Relaxed point defects in WSc2O6 (P42/mnm)

Each is one defect in a periodic cell, named by the atoms that it adds and removes. Nearby atoms may have rearranged, and its site needn't be the most stable one. Unless it was free, the lattice is the bulk crystal's, which may come from another functional.

One interstitial F atom (FO48Sc16W8, atomic moments summing to 1 μB), loosely relaxed in r2SCAN:
73
Lattice="-9.5093 0 0 0 -9.5093 0 -4.7546 -4.7546 9.3334" pbc="T T T"
O -6.284 -9.042 1.442
O -0.892 -8.589 1.369
O -3.907 -5.686 1.399
O -8.665 -5.638 1.406
O -5.696 -3.868 1.413
O -0.969 -3.819 1.411
O -8.626 -0.871 1.358
Sc -2.42 -7.139 1.514
Sc -7.099 -2.337 1.507
O -3.903 -0.899 1.49
O -5.228 -8.023 1.571
Sc -7.195 -7.039 1.586
Sc -2.559 -2.416 1.565
Sc -9.528 -9.488 3.093
Sc -4.799 -9.499 3.102
Sc -4.799 -4.768 3.096
Sc -9.562 -4.729 3.099
O -11.048 -10.963 3.193
O -3.225 -8.087 3.237
O -8.115 -7.971 3.227
O -11.023 -6.211 3.208
O -6.336 -6.145 3.235
O -8.066 -3.273 3.198
O -3.364 -3.28 3.243
O -6.211 -11.046 3.253
W -2.422 -11.849 4.622
O -8.533 -10.52 4.604
O -5.823 -8.448 4.629
W -2.389 -7.145 4.64
O -3.795 -5.783 4.627
O -10.575 -3.705 4.633
W -7.164 -2.409 4.637
O -3.786 -10.491 4.663
O -10.519 -8.495 4.664
W -7.194 -7.075 4.667
O -8.56 -5.733 4.675
O -5.81 -3.781 4.682
O -11.025 -10.958 6.059
O -6.27 -10.962 6.054
O -8.099 -8.044 6.057
O -3.321 -8.024 6.062
O -11.023 -6.214 6.069
O -6.287 -6.221 6.106
O -8.078 -3.263 6.081
O -3.326 -3.26 6.063
Sc -9.514 -9.548 6.183
Sc -4.826 -9.466 6.199
Sc -4.746 -4.77 6.187
Sc -9.592 -4.703 6.248
Sc -7.138 -11.876 7.749
Sc -11.917 -11.825 7.691
Sc -7.324 -7.157 7.728
Sc -11.885 -7.138 7.755
O -8.662 -5.636 7.844
O -5.638 -13.354 7.898
O -10.528 -13.296 7.867
O -13.426 -10.378 7.885
O -8.646 -10.436 7.896
O -10.452 -8.643 7.853
O -5.733 -8.562 7.893
O -13.378 -5.631 7.933
O -8.071 -12.95 9.242
O -10.855 -6.216 9.24
W -9.554 -14.21 9.323
F -12.966 -12.785 9.287
O -6.167 -10.853 9.32
O -10.97 -10.845 9.302
W -9.586 -9.537 9.301
W -4.823 -9.454 9.31
O -12.947 -8.12 9.325
O -8.225 -8.149 9.312
O -6.241 -6.161 9.313
W -4.957 -4.908 9.304

One interstitial F atom (FO96Sc32W16, charge -1), loosely relaxed in r2SCAN:
145
Lattice="0 9.5093 -9.3334 9.5093 0 -9.3334 -9.5093 0 -9.3334" pbc="T T T"
Sc 0.167 9.463 -24.933
O -1.452 8.053 -24.76
W -2.353 7.151 -23.359
O -0.999 5.763 -23.333
O -3.728 8.508 -23.346
O 1.099 8.493 -23.347
O 1.476 6.194 -21.87
O -1.447 8.026 -21.914
O 3.303 7.99 -21.887
Sc -0.015 4.737 -21.767
Sc 0.057 9.473 -21.802
Sc -2.362 7.116 -20.233
Sc 2.394 7.1 -20.205
O 0.894 3.82 -20.087
O -0.897 5.644 -20.085
O 3.86 5.617 -20.1
O -3.823 8.604 -20.132
O 0.928 8.588 -20.09
O 5.591 8.607 -20.13
O 7.964 8.188 -18.759
O -1.372 3.374 -18.668
W 4.699 4.696 -18.652
O -3.386 6.13 -18.667
O 1.373 6.1 -18.656
O 3.384 8.132 -18.655
O -6.121 8.234 -18.65
O -1.367 8.151 -18.673
W 9.401 9.446 -18.695
W 0.006 9.506 -18.68
O 3.338 3.376 -18.646
W 0.016 4.727 -18.642
W -4.774 4.778 -18.644
O 6.086 6.098 -18.642
O -8.892 8.335 -17.371
O -0.875 0.898 -17.236
O 0.917 3.819 -17.244
O -3.854 3.853 -17.236
O 3.836 5.64 -17.226
O -5.674 5.683 -17.241
O -0.903 5.651 -17.234
O -3.877 8.609 -17.237
O 0.908 8.599 -17.246
O 5.642 8.608 -17.245
Sc 2.319 2.196 -17.064
Sc -2.366 2.373 -17.118
Sc -2.391 7.131 -17.119
Sc 2.378 7.132 -17.102
Sc 7.114 7.127 -17.131
Sc -7.09 7.29 -17.072
F 2.34 0.013 -16.338
Sc -0.002 9.506 -15.568
Sc -4.753 4.74 -15.539
Sc 4.746 4.744 -15.548
Sc 0 4.76 -15.537
O -3.267 1.463 -15.443
O 3.272 3.25 -15.434
O -6.235 3.268 -15.422
O -1.447 3.268 -15.434
O -3.313 6.24 -15.435
O 1.475 6.24 -15.423
O 6.232 6.228 -15.432
O -8.035 6.258 -15.433
O -1.494 8.045 -15.442
O 3.283 8.042 -15.42
O 1.2 1.762 -15.295
O -5.979 7.77 -15.308
O -1.006 0.958 -14.02
O 3.648 1.015 -14.018
W -2.329 2.326 -14.015
W -7.135 2.369 -13.986
W 2.32 2.482 -13.972
O -8.492 3.743 -13.996
O -3.728 3.71 -14.021
O 5.748 3.745 -14.001
O -1.033 5.795 -14.024
O 3.73 5.765 -13.995
W -7.078 7.032 -13.975
W 2.374 7.14 -13.987
W -2.429 7.181 -14.015
O -3.755 8.549 -14.02
O 0.996 8.499 -14.013
O 1.054 3.919 -13.908
O -5.809 5.601 -13.919
O -3.243 1.485 -12.565
O 1.449 1.517 -12.552
O 6.195 1.482 -12.582
O -1.432 3.296 -12.615
O 8.021 3.27 -12.584
O -3.329 6.209 -12.617
O 6.238 6.237 -12.585
O -1.517 8.019 -12.566
O 3.295 8.062 -12.58
Sc -4.727 0.017 -12.461
Sc 4.69 0.038 -12.468
O -6.235 3.221 -12.539
O 3.273 3.315 -12.533
O 1.473 6.29 -12.538
Sc -0.035 9.49 -12.462
Sc -4.714 4.649 -12.43
Sc 4.767 4.773 -12.434
Sc -0.049 4.861 -12.428
Sc -7.175 2.313 -10.862
Sc -2.274 2.423 -10.902
Sc 2.352 2.407 -10.869
Sc 7.111 2.387 -10.898
Sc -2.493 7.082 -10.903
Sc 2.412 7.191 -10.863
O -5.616 0.925 -10.782
O -0.846 0.901 -10.794
O 3.82 0.922 -10.755
O 8.568 0.9 -10.803
O 0.886 3.89 -10.768
O 5.647 3.862 -10.752
O 3.858 5.688 -10.753
O 0.854 8.579 -10.785
O -3.835 3.808 -10.721
O -0.926 5.703 -10.718
W -4.656 0.053 -9.36
O -3.228 1.323 -9.421
W 4.742 0.001 -9.347
O -8.152 1.27 -9.324
O 1.363 1.375 -9.321
O 6.117 1.354 -9.338
O -1.339 3.409 -9.31
O 3.376 3.408 -9.322
W 0.045 4.806 -9.318
O 1.415 6.126 -9.315
O -5.39 1.153 -8.025
O -0.896 0.899 -7.913
O 3.839 0.909 -7.913
O -3.867 3.82 -7.898
O 0.91 3.867 -7.891
O -0.893 5.689 -7.899
Sc -2.368 2.378 -7.797
Sc 2.37 2.376 -7.768
Sc -4.91 0.048 -6.262
Sc 4.75 0.004 -6.234
Sc 0 4.766 -6.214
O -3.305 1.456 -6.094
O 1.465 1.467 -6.087
O -1.485 3.281 -6.099
O -1.033 1.001 -4.68
O 3.752 1.009 -4.677
W -2.405 2.361 -4.688
O 1.454 1.445 -3.246

One interstitial F atom (FO96Sc32W16, charge +1), relaxed in r2SCAN:
145
Lattice="0 9.5093 -9.3334 9.5093 0 -9.3334 -9.5093 0 -9.3334" pbc="T T T"
Sc 0.014 9.5 -24.884
O -1.5 8.021 -24.777
O 1.014 8.482 -23.358
W -2.369 7.147 -23.316
O -3.75 8.501 -23.307
O 1.469 6.208 -21.903
O -1.48 8.028 -21.89
O 3.276 8.022 -21.918
Sc -0.014 4.751 -21.783
Sc 0.022 9.475 -21.784
Sc -2.396 7.103 -20.212
Sc 2.39 7.115 -20.232
O 0.888 3.849 -20.101
O 3.859 5.638 -20.11
O -0.918 5.657 -20.094
O -3.883 8.615 -20.084
O 0.907 8.572 -20.091
O 5.655 8.582 -20.102
O -6.054 8.009 -18.757
F 1.34 1.459 -18.696
O -1.359 3.377 -18.669
O 3.33 3.404 -18.681
W -0.015 4.766 -18.667
O -3.41 6.124 -18.671
O 1.366 6.1 -18.67
O -1.392 8.144 -18.67
O 3.394 8.125 -18.67
W -4.728 9.504 -18.695
W -0.003 9.486 -18.675
W 4.753 9.493 -18.668
O -0.877 0.886 -17.278
O -8.588 8.621 -17.287
O -3.843 3.832 -17.249
O 0.891 3.845 -17.234
O -5.66 5.623 -17.242
O 3.855 5.636 -17.237
O -0.921 5.661 -17.246
O -3.902 8.63 -17.226
O 0.905 8.582 -17.247
O 5.66 8.577 -17.242
Sc -2.374 2.371 -17.121
Sc 2.373 2.453 -17.064
Sc 7.038 7.028 -17.064
Sc -7.071 7.14 -17.142
Sc -2.419 7.124 -17.123
Sc 2.382 7.119 -17.115
Sc -4.747 4.739 -15.557
Sc 0.004 9.488 -15.558
Sc 4.762 9.492 -15.559
Sc 4.753 4.727 -15.55
Sc -0.017 4.755 -15.549
O -8.04 6.227 -15.452
O -3.264 1.444 -15.444
O 1.451 1.497 -15.427
O -6.23 3.263 -15.434
O -1.466 3.26 -15.436
O 3.231 3.32 -15.411
O -3.294 6.231 -15.431
O 1.475 6.214 -15.431
O 6.199 6.207 -15.392
O -6.176 7.958 -15.4
O -1.49 8.037 -15.443
O 3.287 8.019 -15.43
O -1.004 0.979 -14.004
O 3.731 1.017 -14.013
W -2.373 2.35 -14.009
W 2.346 2.386 -13.976
O -3.742 3.714 -14.019
O 0.988 3.743 -13.984
O 5.765 3.703 -14.012
O -5.783 5.71 -13.994
O 3.746 5.748 -13.988
O -1.019 5.772 -14.009
O 8.494 5.77 -14.002
W -7.13 7.089 -14.011
W 2.387 7.107 -14.004
W -2.372 7.15 -14.016
O -3.747 8.502 -13.994
O 1.01 8.484 -14.005
O -3.282 1.459 -12.579
O 1.468 1.461 -12.567
O 6.244 1.454 -12.568
O -6.222 3.265 -12.584
O -1.466 3.271 -12.6
O 3.274 3.269 -12.569
O 8.05 3.266 -12.564
O -3.302 6.198 -12.608
O 1.463 6.22 -12.587
O 6.226 6.22 -12.568
O -1.488 8.012 -12.556
O 3.276 8.035 -12.576
Sc -4.794 0.023 -12.46
Sc -4.746 4.716 -12.459
Sc 4.78 4.721 -12.452
Sc 0.03 9.488 -12.456
Sc 4.743 0.001 -12.44
Sc -0.019 4.766 -12.441
Sc -7.126 2.45 -10.95
Sc -2.335 2.368 -10.9
Sc 2.362 2.362 -10.878
Sc 7.141 2.364 -10.892
Sc -2.474 7.034 -10.939
Sc 2.396 7.092 -10.892
O -0.857 0.897 -10.781
O 3.85 0.896 -10.757
O -3.861 3.81 -10.754
O 0.896 3.848 -10.763
O 5.677 3.83 -10.757
O 3.842 5.595 -10.782
O -0.925 5.652 -10.755
O -5.699 0.934 -10.683
O 8.626 0.876 -10.734
O 0.921 8.617 -10.715
O -3.271 1.285 -9.426
O 1.374 1.348 -9.333
O 6.135 1.336 -9.337
O -1.365 3.377 -9.323
O 3.391 3.364 -9.333
W -4.776 4.72 -9.341
W 0.001 4.745 -9.328
W 4.744 4.723 -9.342
O -3.41 6.084 -9.335
O 1.355 6.114 -9.323
O -1.437 8.055 -9.334
W -0.168 9.325 -9.339
O -6.219 0.422 -7.921
O -0.883 0.89 -7.907
O 3.856 0.889 -7.907
O -3.867 3.804 -7.916
O 0.901 3.842 -7.906
O -0.923 5.65 -7.905
O -5.164 1.441 -7.792
Sc -2.374 2.334 -7.795
Sc 2.371 2.356 -7.793
Sc -4.778 0.001 -6.186
Sc -0.006 4.756 -6.228
O -3.192 1.393 -6.062
O 1.472 1.456 -6.103
O -1.471 3.269 -6.101
O 3.741 1 -4.678
W -2.353 2.352 -4.671
W 2.36 2.367 -4.697
O 1.01 3.731 -4.67
O -0.963 0.999 -4.642
O 1.489 1.463 -3.235
